Relaxed point defects in PdTe2K2 (Immm)

Each is one defect in a periodic cell, named by the atoms that it adds and removes. Nearby atoms may have rearranged, and its site needn't be the most stable one. Unless it was free, the lattice is the bulk crystal's, which may come from another functional.

One interstitial H atom (HK20Pd10Te20, charge +1), relaxed in r2SCAN+rVV10:
51
Lattice="5.0791 3.9312 9.9891 -10.1581 0 7.9913 -5.0791 -11.7936 1.9978" pbc="T T T"
Pd -0.005 -0.016 0.011
Te -5.047 -9.991 3.898
Te -5.07 -5.718 3.974
K -2.029 -3.98 3.997
Te -5.047 -2.222 3.99
Pd -0.018 0.016 3.997
H -6.136 -10.685 5.273
Te 0.033 -1.742 5.941
K -7.109 -7.799 6.017
K -3.001 -7.802 6.015
Pd -5.059 -3.97 5.987
K -7.066 -0.006 5.958
K -3.043 0.007 6.029
Te -5.03 -10.038 8.006
Pd -10.127 -7.873 7.991
Te -5.06 -5.701 8.005
K -2.03 -3.956 7.986
K -8.086 -3.945 7.982
Te -5.052 -2.202 7.98
Pd 0.022 -0.024 7.972
K -13.132 -7.754 9.914
Te 0.002 -1.78 9.938
Te -10.169 -9.607 10.005
K -7.107 -7.87 10.011
K -3.012 -7.84 10.002
Te -10.112 -6.107 9.983
Te 0.052 -6.105 10.034
Pd -5.064 -3.934 9.993
Te -10.186 -1.786 9.988
K -7.08 -0.056 9.97
K -3.045 -0.01 10.005
K 3.049 -0.026 9.977
Te 0.002 1.712 9.974
K -2.072 -3.869 11.935
Pd -10.152 -7.842 11.995
Te -5.054 -5.69 11.985
K -8.081 -3.976 11.975
Te -5.09 -2.176 12
Pd 0.015 -0.038 11.967
Te -5.089 2.199 11.994
K -3.107 -7.949 13.925
K -7.099 -7.883 13.983
Te -10.115 -6.091 14.012
Pd -5.061 -3.937 13.986
K -7.056 0.007 14.019
K -3.02 -0.002 13.98
Pd -10.123 -7.847 15.999
Te -5.011 -5.698 15.97
K -8.055 -3.965 15.975
Te -5.058 -2.182 15.991
Te -5.051 2.192 15.994

One interstitial H atom (HK20Pd10Te20, charge -1), relaxed in r2SCAN+rVV10:
51
Lattice="5.0791 3.9312 9.9891 -10.1581 0 7.9913 -5.0791 -11.7936 1.9978" pbc="T T T"
Pd -0.028 -0.033 0.058
Te -5.08 -10.011 4.016
Te -5.07 -5.661 3.973
Te -5.072 -2.13 3.951
Pd 0.013 0.022 4.013
K -2.002 -4.004 4.052
K -7.222 -0.061 5.803
K -2.98 -0.076 5.842
K -7.087 -7.879 5.987
K -2.915 -7.702 5.968
Pd -5.105 -3.883 5.952
Te 0.037 -1.74 6.008
Pd -10.12 -7.898 7.859
Te -5.133 -5.659 7.926
Te -5.042 -10.026 8.01
K -8.182 -3.928 8.007
Te -5.191 -2.129 7.954
Pd -0.001 0.012 8.01
K -2.189 -3.723 8.191
Te -10.189 -9.888 9.603
K -7.192 -7.941 9.92
K -3.067 -7.829 9.944
Te -10.174 -6.198 9.91
Pd -5.15 -3.91 9.927
K -7.135 0.083 9.941
K -3.114 0.128 9.931
K -13.162 -7.93 10.018
Te -0.041 -1.73 10.025
K 3.029 0.004 10.011
Te -0.037 1.79 9.993
Te -0.047 -6.101 10.118
Te -10.168 -1.794 10.069
Pd -10.195 -8.16 11.73
Te -5.116 -5.68 11.909
Te -5.102 -2.12 11.884
K -8.156 -3.974 12.037
Pd -0.009 0.034 11.981
K -2.085 -3.9 12.056
H -10.209 -6.938 12.758
K -3.024 -7.867 13.904
K -7.301 -7.693 13.874
Pd -5.073 -3.882 13.876
K -7.096 0.016 13.924
K -3.043 0.058 13.923
Te -10.193 -9.531 14.009
Te -10.17 -5.677 14.542
Te -5.061 -5.667 15.806
Te -4.987 -2.137 15.888
Te -5.15 2.158 16.008
Pd -10.208 -7.788 16.066
K -7.993 -3.74 16.194

One interstitial H atom (HK20Pd10Te20, atomic moments summing to 0.7 μB), loosely relaxed in r2SCAN+rVV10:
51
Lattice="5.0791 3.9312 9.9891 -10.1581 0 7.9913 -5.0791 -11.7936 1.9978" pbc="T T T"
H 0.047 -1.164 3.193
Te -5.033 -10.057 3.996
K -2.012 -3.905 3.98
Te -5.057 -5.697 4.066
Te -5.026 -2.168 4.077
Pd 0.038 0.167 4.182
K -7.067 -7.92 6.03
K -3.005 -7.881 6.02
K -7.079 -0.001 6.027
Pd -5.016 -3.937 6.053
Te 0.023 -1.682 6.068
K -3.003 0.055 6.075
K -7.983 -4.105 7.851
Pd -10.132 -7.839 7.984
Te -4.988 -5.721 8.029
K -2.003 -3.907 7.992
Te -5.048 -2.186 8.059
Pd -0.007 0.055 8.09
Te -5.034 -9.881 8.216
Te -10.125 -1.999 9.513
K 2.959 -0.158 9.844
Te -10.166 -9.59 9.984
K -13.197 -7.842 10.03
Te -10.158 -6.085 9.987
Te 0.064 -6.046 9.964
Pd -5.043 -3.962 10.03
K -7.151 -0.045 9.997
K -3.048 0.035 10.014
K -7.133 -7.816 10.099
K -2.958 -7.806 10.107
Te -0.06 -1.747 10.055
Te 0.023 1.774 10.116
Pd -10.15 -7.836 11.979
Te -5.065 -5.717 12.024
K -8.113 -3.9 11.959
K -2.025 -3.946 12.037
Te -5.079 -2.189 12.011
Te -5.061 2.201 11.977
Pd 0.017 0 12.069
K -2.992 0.003 13.937
Te -10.13 -6.054 13.955
Pd -5.062 -3.949 13.996
K -7.1 0.057 13.966
K -2.932 -7.902 14.069
K -7.106 -7.837 14.062
Te -5.031 2.204 15.915
Pd -10.121 -7.806 15.955
Te -5.04 -5.688 15.999
K -8.081 -3.903 15.976
Te -5.029 -2.175 15.953
Pd -10.107 -7.834 19.911
